Relaxed structures: amorphous La0.6Zr0.4O1.7 on 4H-SiC

The learned potential PET-MAD made the insulator by melting and quenching. DFT then relaxed each cell, the stacks only partly.

A periodic stack with two interfaces, and hydrogen caps where the channel is cut (C120H24La20O68Si120Zr13), relaxed in r2SCAN:
365
Lattice="9.2284 5.328 0 -9.2284 5.328 0 0 0 45.5048" pbc="T T T"
Si -6.175 5.345 0.01
Si 3.097 5.312 0.011
Si 4.667 7.912 0.028
Si 1.538 2.677 0.42
C -3.008 1.752 0.632
C 0.002 1.776 0.644
C -4.638 4.41 0.607
C 4.616 4.435 0.646
C -1.543 4.474 0.612
C -3.089 7.102 0.586
C 0.008 7.121 0.563
C 3.087 7.085 0.628
C -1.52 9.756 0.575
C 1.53 9.761 0.586
C 3.086 1.789 0.661
C 1.529 4.457 0.655
Si -3.063 1.771 2.509
Si -4.621 4.428 2.496
Si 4.621 4.441 2.515
Si -1.545 4.451 2.497
Si -3.072 7.107 2.483
Si -0.005 7.112 2.475
Si 3.079 7.103 2.504
Si -1.531 9.759 2.479
Si 1.533 9.755 2.486
Si -0.009 1.768 2.557
Si 1.534 4.452 2.565
Si -6.142 7.103 2.569
C -1.538 0.888 3.142
C 1.538 0.888 3.142
C -6.152 3.552 3.142
C -3.076 3.552 3.142
C 0 3.552 3.142
C 3.076 3.552 3.142
C 6.152 3.552 3.142
C -4.614 6.216 3.142
C -1.538 6.216 3.142
C 1.538 6.216 3.142
C 4.614 6.216 3.142
C 0 8.88 3.142
Si -1.538 0.888 5.036
Si 1.538 0.888 5.036
Si -6.152 3.552 5.036
Si -3.076 3.552 5.036
Si 0 3.552 5.036
Si 3.076 3.552 5.036
Si 6.152 3.552 5.036
Si -4.614 6.216 5.036
Si -1.538 6.216 5.036
Si 1.538 6.216 5.036
Si 4.614 6.216 5.036
Si 0 8.88 5.036
C -3.076 1.776 5.666
C 0 1.776 5.666
C 3.076 1.776 5.666
C -7.69 4.44 5.666
C -4.614 4.44 5.666
C -1.538 4.44 5.666
C 1.538 4.44 5.666
C 4.614 4.44 5.666
C 7.69 4.44 5.666
C -3.076 7.104 5.666
C 0 7.104 5.666
C 3.076 7.104 5.666
Si -3.076 1.776 7.554
Si 0 1.776 7.554
Si 3.076 1.776 7.554
Si -7.69 4.44 7.554
Si -4.614 4.44 7.554
Si -1.538 4.44 7.554
Si 1.538 4.44 7.554
Si 4.614 4.44 7.554
Si 7.69 4.44 7.554
Si -3.076 7.104 7.554
Si 0 7.104 7.554
Si 3.076 7.104 7.554
C 0 0 8.178
C -4.614 2.664 8.178
C -1.538 2.664 8.178
C 1.538 2.664 8.178
C 4.614 2.664 8.178
C -6.152 5.328 8.178
C -3.076 5.328 8.178
C 0 5.328 8.178
C 3.076 5.328 8.178
C 6.152 5.328 8.178
C -1.538 7.992 8.178
C 1.538 7.992 8.178
Si 0 0 10.071
Si -4.614 2.664 10.071
Si -1.538 2.664 10.071
Si 1.538 2.664 10.071
Si 4.614 2.664 10.071
Si -6.152 5.328 10.071
Si -3.076 5.328 10.071
Si 0 5.328 10.071
Si 3.076 5.328 10.071
Si 6.152 5.328 10.071
Si -1.538 7.992 10.071
Si 1.538 7.992 10.071
C -3.076 1.776 10.702
C 0 1.776 10.702
C 3.076 1.776 10.702
C -7.69 4.44 10.702
C -4.614 4.44 10.702
C -1.538 4.44 10.702
C 1.538 4.44 10.702
C 4.614 4.44 10.702
C 7.69 4.44 10.702
C -3.076 7.104 10.702
C 0 7.104 10.702
C 3.076 7.104 10.702
H -3.076 1.776 11.772
H 0 1.776 11.772
H 3.076 1.776 11.772
H -7.69 4.44 11.772
H -4.614 4.44 11.772
H -1.538 4.44 11.772
H 1.538 4.44 11.772
H 4.614 4.44 11.772
H 7.69 4.44 11.772
H -3.076 7.104 11.772
H 0 7.104 11.772
H 3.076 7.104 11.772
H -3.076 1.776 15.632
H 0 1.776 15.632
H 3.076 1.776 15.632
H -7.69 4.44 15.632
H -4.614 4.44 15.632
H -1.538 4.44 15.632
H 1.538 4.44 15.632
H 4.614 4.44 15.632
H 7.69 4.44 15.632
H -3.076 7.104 15.632
H 0 7.104 15.632
H 3.076 7.104 15.632
C -3.076 1.776 16.702
C 0 1.776 16.702
C 3.076 1.776 16.702
C -7.69 4.44 16.702
C -4.614 4.44 16.702
C -1.538 4.44 16.702
C 1.538 4.44 16.702
C 4.614 4.44 16.702
C 7.69 4.44 16.702
C -3.076 7.104 16.702
C 0 7.104 16.702
C 3.076 7.104 16.702
Si 0 0 17.333
Si -4.614 2.664 17.333
Si -1.538 2.664 17.333
Si 1.538 2.664 17.333
Si 4.614 2.664 17.333
Si -6.152 5.328 17.333
Si -3.076 5.328 17.333
Si 0 5.328 17.333
Si 3.076 5.328 17.333
Si 6.152 5.328 17.333
Si -1.538 7.992 17.333
Si 1.538 7.992 17.333
C 0 0 19.227
C -4.614 2.664 19.227
C -1.538 2.664 19.227
C 1.538 2.664 19.227
C 4.614 2.664 19.227
C -6.152 5.328 19.227
C -3.076 5.328 19.227
C 0 5.328 19.227
C 3.076 5.328 19.227
C 6.152 5.328 19.227
C -1.538 7.992 19.227
C 1.538 7.992 19.227
Si -3.076 1.776 19.85
Si 0 1.776 19.85
Si 3.076 1.776 19.85
Si -7.69 4.44 19.85
Si -4.614 4.44 19.85
Si -1.538 4.44 19.85
Si 1.538 4.44 19.85
Si 4.614 4.44 19.85
Si 7.69 4.44 19.85
Si -3.076 7.104 19.85
Si 0 7.104 19.85
Si 3.076 7.104 19.85
C -3.076 1.776 21.738
C 0 1.776 21.738
C 3.076 1.776 21.738
C -7.69 4.44 21.738
C -4.614 4.44 21.738
C -1.538 4.44 21.738
C 1.538 4.44 21.738
C 4.614 4.44 21.738
C 7.69 4.44 21.738
C -3.076 7.104 21.738
C 0 7.104 21.738
C 3.076 7.104 21.738
Si -1.538 0.888 22.369
Si 1.538 0.888 22.369
Si -6.152 3.552 22.369
Si -3.076 3.552 22.369
Si 0 3.552 22.369
Si 3.076 3.552 22.369
Si 6.152 3.552 22.369
Si -4.614 6.216 22.369
Si -1.538 6.216 22.369
Si 1.538 6.216 22.369
Si 4.614 6.216 22.369
Si 0 8.88 22.369
C -1.538 0.888 24.262
C 1.538 0.888 24.262
C -6.152 3.552 24.262
C -3.076 3.552 24.262
C 0 3.552 24.262
C 3.076 3.552 24.262
C 6.152 3.552 24.262
C -4.614 6.216 24.262
C -1.538 6.216 24.262
C 1.538 6.216 24.262
C 4.614 6.216 24.262
C 0 8.88 24.262
Si -3.081 1.78 24.879
Si 0.001 1.776 24.899
Si -7.687 4.44 24.901
Si -4.623 4.44 24.898
Si -1.535 4.442 24.9
Si 1.535 4.439 24.904
Si 4.615 4.437 24.892
Si 7.684 4.441 24.882
Si -6.148 7.099 24.887
Si -3.077 7.1 24.889
Si 0.004 7.095 24.901
Si 3.072 7.105 24.899
C -3.092 1.793 26.755
C -0.003 1.774 26.81
C -7.695 4.442 26.804
C -4.643 4.438 26.79
C -1.539 4.442 26.787
C 1.535 4.432 26.793
C 4.618 4.433 26.781
C 7.665 4.445 26.775
C -6.139 7.092 26.76
C -3.077 7.093 26.77
C 0.005 7.089 26.8
C 3.063 7.103 26.786
Si -1.539 7.978 27.346
Si -1.558 2.674 27.379
Si 1.574 2.653 27.389
Si -6.156 5.34 27.443
Si -3.101 5.309 27.402
Si 3.081 5.318 27.407
Si 6.12 5.363 27.37
Si -4.609 7.979 27.403
Si 1.532 7.987 27.431
Si 4.589 7.995 27.4
Si -0.021 10.641 27.384
Si 0.003 5.307 27.471
O 1.691 2.573 29.018
O -1.628 2.657 29.031
O -3.16 5.277 29.014
O 3.136 5.324 29.014
O 6.153 5.511 29.046
O -4.643 7.916 29.035
O -1.533 8.028 29.001
O 4.637 7.963 29.046
O -0.096 10.512 29.047
O -0.001 5.284 29.122
O -6.247 5.404 29.12
O 1.534 8.056 29.086
Zr 7.415 4.349 30.202
Zr -3.195 2.08 30.339
Zr -7.768 4.488 30.347
Zr 3.311 2.003 30.462
La -1.885 6.148 30.525
La 0.108 2.94 30.652
La 2.202 6.227 30.714
O 7.507 6.217 31.251
O -7.553 6.268 31.273
O -2.886 8.497 31.346
O 2.482 3.595 31.426
O -2.649 3.735 31.594
O -0.256 9.423 31.592
O 2.371 8.608 31.656
O 4.624 6.923 31.777
O 0.069 5.133 31.887
O -4.726 6.57 32.043
La -4.936 4.084 32.508
O -0.273 2.574 33.132
Zr 8.261 5.544 33.126
O -1.986 6.341 33.089
Zr -3.425 7.887 33.223
Zr -1.369 4.314 33.427
O 2.42 6.041 33.541
La 1.916 3.8 33.638
O 4.451 4.1 33.707
Zr 4.5 6.165 33.725
La 0.139 7.266 33.837
O 6.61 6.337 33.902
O -1.751 9.013 33.912
O 4.03 8.178 34.394
O -8.696 5.485 34.504
O 0.075 5.029 34.644
O -2.747 4.1 34.858
O -3.972 7.227 35.174
O 4.718 5.919 35.856
La -2.506 2.03 36.087
La -4.508 5.177 36.102
O 0.521 8.047 36.094
Zr 0.5 10.103 36.322
La 5.728 3.808 36.465
La 2.951 7.385 36.541
O -6.692 4.465 36.712
O 7.695 5.112 36.763
O -4.235 3.137 37.243
O 0.775 0.851 37.889
O -1.422 2.513 38.154
O 4.22 3.962 38.373
O -4.434 5.871 38.496
O -2.502 8.174 38.537
O 2.313 6.317 38.576
La -0.173 7.037 38.995
La -6.815 5.183 39.123
La -3.032 3.762 39.187
La 7.831 5.458 39.179
La 0.615 3.159 39.278
Zr -4.266 7.723 39.549
O 0.343 9.183 39.499
O -1.015 4.938 39.624
O 5.612 6.526 39.601
Zr 3.902 5.597 39.777
O 2.842 1.958 40.048
O -0.166 1.661 40.85
O 4.592 4.036 41.023
O 3.251 6.773 41.346
O -3.212 7.099 41.268
O 1.495 4.191 41.421
O -7.02 4.949 41.437
O 0.201 6.87 41.395
O -3.157 3.626 41.459
O 7.302 4.586 41.488
La 0.212 9.128 42.129
La -1.628 5.407 42.201
La 1.923 1.829 42.257
La -2.349 1.51 42.374
Zr 1.79 5.887 42.438
Zr 5.881 3.439 42.507
La -5.215 3.919 42.582
O -1.655 7.976 43.739
O 0.027 0.198 43.807
O -3.242 5.246 43.847
O 0.13 5.369 43.847
O 1.695 7.937 43.772
O 4.505 2.71 43.854
O -1.313 2.811 43.877
O 6.091 5.141 43.864
O 2.963 5.198 43.916
O -6.221 5.569 43.915
O 4.828 7.695 43.934
Si 0.01 0.014 45.427
Si -1.554 7.981 45.403
Si 1.58 7.977 45.423
Si -1.5 2.72 45.485
Si 4.607 2.68 45.482
Si -3.122 5.316 45.459
Si -0.004 5.346 45.474
Si 6.152 5.294 45.497

A periodic stack with two interfaces, and hydrogen caps where the channel is cut (C120H24La20O68Si120Zr13), relaxed in r2SCAN:
365
Lattice="9.2284 5.328 0 -9.2284 5.328 0 0 0 45.2427" pbc="T T T"
Si 1.544 2.643 0.012
Si -1.531 2.652 0.014
Si -6.218 5.343 0.024
Si -4.582 7.951 0.033
Si -1.515 8.005 -0.005
C 0.001 1.78 0.642
C 3.08 1.78 0.64
C -4.643 4.431 0.59
C -1.547 4.434 0.597
C 1.528 4.432 0.607
C 4.606 4.411 0.636
C 7.674 4.439 0.625
C -3.042 7.078 0.62
C 0.008 7.087 0.596
C 3.072 7.095 0.572
C 6.153 7.084 0.59
C 1.496 9.771 0.643
Si 0.001 1.775 2.519
Si 3.076 1.778 2.52
Si -4.619 4.437 2.495
Si -1.539 4.441 2.502
Si 1.535 4.439 2.505
Si 4.614 4.434 2.514
Si 7.686 4.44 2.508
Si -3.067 7.097 2.508
Si 0.002 7.098 2.502
Si 3.076 7.104 2.489
Si 6.153 7.099 2.497
Si 1.528 9.767 2.516
C -1.538 0.888 3.142
C 1.538 0.888 3.142
C -6.152 3.552 3.142
C -3.076 3.552 3.142
C 0 3.552 3.142
C 3.076 3.552 3.142
C 6.152 3.552 3.142
C -4.614 6.216 3.142
C -1.538 6.216 3.142
C 1.538 6.216 3.142
C 4.614 6.216 3.142
C 0 8.88 3.142
Si -1.538 0.888 5.036
Si 1.538 0.888 5.036
Si -6.152 3.552 5.036
Si -3.076 3.552 5.036
Si 0 3.552 5.036
Si 3.076 3.552 5.036
Si 6.152 3.552 5.036
Si -4.614 6.216 5.036
Si -1.538 6.216 5.036
Si 1.538 6.216 5.036
Si 4.614 6.216 5.036
Si 0 8.88 5.036
C -3.076 1.776 5.666
C 0 1.776 5.666
C 3.076 1.776 5.666
C -7.69 4.44 5.666
C -4.614 4.44 5.666
C -1.538 4.44 5.666
C 1.538 4.44 5.666
C 4.614 4.44 5.666
C 7.69 4.44 5.666
C -3.076 7.104 5.666
C 0 7.104 5.666
C 3.076 7.104 5.666
Si -3.076 1.776 7.554
Si 0 1.776 7.554
Si 3.076 1.776 7.554
Si -7.69 4.44 7.554
Si -4.614 4.44 7.554
Si -1.538 4.44 7.554
Si 1.538 4.44 7.554
Si 4.614 4.44 7.554
Si 7.69 4.44 7.554
Si -3.076 7.104 7.554
Si 0 7.104 7.554
Si 3.076 7.104 7.554
C 0 0 8.178
C -4.614 2.664 8.178
C -1.538 2.664 8.178
C 1.538 2.664 8.178
C 4.614 2.664 8.178
C -6.152 5.328 8.178
C -3.076 5.328 8.178
C 0 5.328 8.178
C 3.076 5.328 8.178
C 6.152 5.328 8.178
C -1.538 7.992 8.178
C 1.538 7.992 8.178
Si 0 0 10.071
Si -4.614 2.664 10.071
Si -1.538 2.664 10.071
Si 1.538 2.664 10.071
Si 4.614 2.664 10.071
Si -6.152 5.328 10.071
Si -3.076 5.328 10.071
Si 0 5.328 10.071
Si 3.076 5.328 10.071
Si 6.152 5.328 10.071
Si -1.538 7.992 10.071
Si 1.538 7.992 10.071
C -3.076 1.776 10.702
C 0 1.776 10.702
C 3.076 1.776 10.702
C -7.69 4.44 10.702
C -4.614 4.44 10.702
C -1.538 4.44 10.702
C 1.538 4.44 10.702
C 4.614 4.44 10.702
C 7.69 4.44 10.702
C -3.076 7.104 10.702
C 0 7.104 10.702
C 3.076 7.104 10.702
H -3.076 1.776 11.772
H 0 1.776 11.772
H 3.076 1.776 11.772
H -7.69 4.44 11.772
H -4.614 4.44 11.772
H -1.538 4.44 11.772
H 1.538 4.44 11.772
H 4.614 4.44 11.772
H 7.69 4.44 11.772
H -3.076 7.104 11.772
H 0 7.104 11.772
H 3.076 7.104 11.772
H -3.076 1.776 15.632
H 0 1.776 15.632
H 3.076 1.776 15.632
H -7.69 4.44 15.632
H -4.614 4.44 15.632
H -1.538 4.44 15.632
H 1.538 4.44 15.632
H 4.614 4.44 15.632
H 7.69 4.44 15.632
H -3.076 7.104 15.632
H 0 7.104 15.632
H 3.076 7.104 15.632
C -3.076 1.776 16.702
C 0 1.776 16.702
C 3.076 1.776 16.702
C -7.69 4.44 16.702
C -4.614 4.44 16.702
C -1.538 4.44 16.702
C 1.538 4.44 16.702
C 4.614 4.44 16.702
C 7.69 4.44 16.702
C -3.076 7.104 16.702
C 0 7.104 16.702
C 3.076 7.104 16.702
Si 0 0 17.333
Si -4.614 2.664 17.333
Si -1.538 2.664 17.333
Si 1.538 2.664 17.333
Si 4.614 2.664 17.333
Si -6.152 5.328 17.333
Si -3.076 5.328 17.333
Si 0 5.328 17.333
Si 3.076 5.328 17.333
Si 6.152 5.328 17.333
Si -1.538 7.992 17.333
Si 1.538 7.992 17.333
C 0 0 19.227
C -4.614 2.664 19.227
C -1.538 2.664 19.227
C 1.538 2.664 19.227
C 4.614 2.664 19.227
C -6.152 5.328 19.227
C -3.076 5.328 19.227
C 0 5.328 19.227
C 3.076 5.328 19.227
C 6.152 5.328 19.227
C -1.538 7.992 19.227
C 1.538 7.992 19.227
Si -3.076 1.776 19.85
Si 0 1.776 19.85
Si 3.076 1.776 19.85
Si -7.69 4.44 19.85
Si -4.614 4.44 19.85
Si -1.538 4.44 19.85
Si 1.538 4.44 19.85
Si 4.614 4.44 19.85
Si 7.69 4.44 19.85
Si -3.076 7.104 19.85
Si 0 7.104 19.85
Si 3.076 7.104 19.85
C -3.076 1.776 21.738
C 0 1.776 21.738
C 3.076 1.776 21.738
C -7.69 4.44 21.738
C -4.614 4.44 21.738
C -1.538 4.44 21.738
C 1.538 4.44 21.738
C 4.614 4.44 21.738
C 7.69 4.44 21.738
C -3.076 7.104 21.738
C 0 7.104 21.738
C 3.076 7.104 21.738
Si -1.538 0.888 22.369
Si 1.538 0.888 22.369
Si -6.152 3.552 22.369
Si -3.076 3.552 22.369
Si 0 3.552 22.369
Si 3.076 3.552 22.369
Si 6.152 3.552 22.369
Si -4.614 6.216 22.369
Si -1.538 6.216 22.369
Si 1.538 6.216 22.369
Si 4.614 6.216 22.369
Si 0 8.88 22.369
C -1.538 0.888 24.262
C 1.538 0.888 24.262
C -6.152 3.552 24.262
C -3.076 3.552 24.262
C 0 3.552 24.262
C 3.076 3.552 24.262
C 6.152 3.552 24.262
C -4.614 6.216 24.262
C -1.538 6.216 24.262
C 1.538 6.216 24.262
C 4.614 6.216 24.262
C 0 8.88 24.262
Si 7.683 4.441 24.832
Si -3.083 1.786 24.892
Si 0.001 1.79 24.881
Si 3.085 1.781 24.936
Si -4.614 4.445 24.899
Si -1.541 4.439 24.908
Si 1.541 4.442 24.925
Si 4.615 4.434 24.902
Si -3.07 7.102 24.911
Si 0.004 7.096 24.893
Si 3.073 7.097 24.898
Si 1.546 9.76 24.859
C 7.685 4.475 26.719
C -3.086 1.8 26.766
C -1.537 4.435 26.794
C 4.637 4.426 26.782
C -4.624 4.451 26.781
C 1.534 4.455 26.83
C -3.04 7.116 26.807
C 0.009 7.112 26.759
C 3.071 7.1 26.784
C 1.549 9.757 26.789
C 0.009 1.807 26.875
C -6.14 7.11 26.852
Si 0.008 0.005 27.041
Si -3.074 5.33 27.394
Si 3.107 5.317 27.405
Si 6.15 5.362 27.371
Si -1.484 8.041 27.389
Si 1.526 7.96 27.431
Si 4.59 7.999 27.398
Si -1.58 2.681 27.474
Si 1.581 2.706 27.538
Si -6.144 5.325 27.465
Si -0.026 5.357 27.456
Si -4.567 7.986 27.5
O -3.099 5.254 29.043
O 3.231 5.273 29.036
O 6.212 5.41 28.988
O 4.55 8.018 29.045
O -1.353 8.306 28.967
O -1.691 2.662 29.113
O -6.228 5.194 29.09
O -0.12 5.468 29.071
O -4.481 7.914 29.126
O 1.544 8.01 29.06
O 1.605 2.758 29.166
Zr -3.229 3.561 30.3
Zr 4.789 5.581 30.43
La -2.162 6.971 30.521
Zr 2.527 8.901 30.581
La 1.409 5.143 30.73
La -6.078 7.103 30.692
La -0.943 0.798 30.99
O 3.181 6.88 31.17
O -7.779 5.319 31.253
O 5.968 7.094 31.294
O -4.953 4.18 31.434
O 6.455 4.519 31.51
O -0.078 2.893 31.731
O 3.755 4.253 31.731
O -2.42 4.716 31.755
O -0.373 6.202 32.006
O -4.025 7.222 32.108
O 1.728 8.552 32.642
Zr -0.887 4.092 33.048
Zr 5.402 3.827 33.068
O 2.384 1.672 33.242
La 4.208 7.56 33.213
Zr -7.621 5.149 33.446
O 8.834 5.436 33.363
O 1.286 4.913 33.532
La -3.763 5.519 33.629
O -2.618 3.069 33.885
La 0.048 7.391 33.9
O -2.291 8.18 34.097
O -5.667 4.467 34.212
O 5.372 5.664 34.164
Zr 2.109 3.326 34.375
O -1.451 5.451 34.649
O 0.021 3.042 34.8
O 4.133 3.303 34.818
La -1.687 1.152 34.988
O 3.097 7.414 35.309
O -7.859 4.977 35.705
Zr -0.053 4.837 36.108
La -3.146 7.74 36.202
Zr -5.807 3.906 36.26
O 1.932 4.257 36.307
O 0.111 6.818 36.261
O -4.481 5.526 36.506
La 4.031 5.668 36.501
O 6.159 4.604 36.909
O -0.725 1.48 37.189
O 4.644 7.854 37.458
Zr -8.472 5.516 37.65
O -6.841 4.008 38.021
O -0.447 4.593 38.014
O -2.477 7.467 38.424
O 2.004 1.486 38.537
La 0.054 7.311 38.64
O 2.342 6.315 38.658
O -0.51 9.635 38.748
La -2.157 2.874 38.755
O 4.327 3.653 38.933
La 1.912 3.857 38.888
La -4.842 6.287 38.909
Zr 6.439 4.244 39.058
Zr 3.536 7.915 39.368
O 6.445 6.198 39.527
O -4.179 4.012 39.802
O 2.229 8.732 40.755
O -1.08 2.898 40.875
O 4.091 6.71 40.938
O -0.219 7.048 40.94
O 6.572 3.806 41.042
O -4.606 6.673 41.084
O 1.697 4.132 41.174
La 4.16 3.714 41.995
La 1.963 6.492 42.008
La -2.349 6.785 42.021
La 6.276 6.786 42.038
La 0.027 9.342 41.994
La -5.151 4.492 42.204
Zr 0.117 3.471 42.445
O -4.54 2.639 43.54
O -0.005 5.222 43.504
O -0.143 0.104 43.605
O -1.443 2.687 43.596
O 1.491 2.653 43.599
O 3.104 5.202 43.592
O 6.017 5.22 43.577
O -3.141 5.25 43.553
O -1.395 8.063 43.595
O 1.47 8.106 43.577
O -6.401 5.408 43.657
O -4.443 7.843 43.653
Si -0.036 0.022 45.238
Si -3.098 5.302 45.205
Si -0.007 5.313 45.213
Si 3.084 5.292 45.231
Si 6.124 5.284 45.214
Si 1.524 8.017 45.228
Si 4.621 7.974 45.193
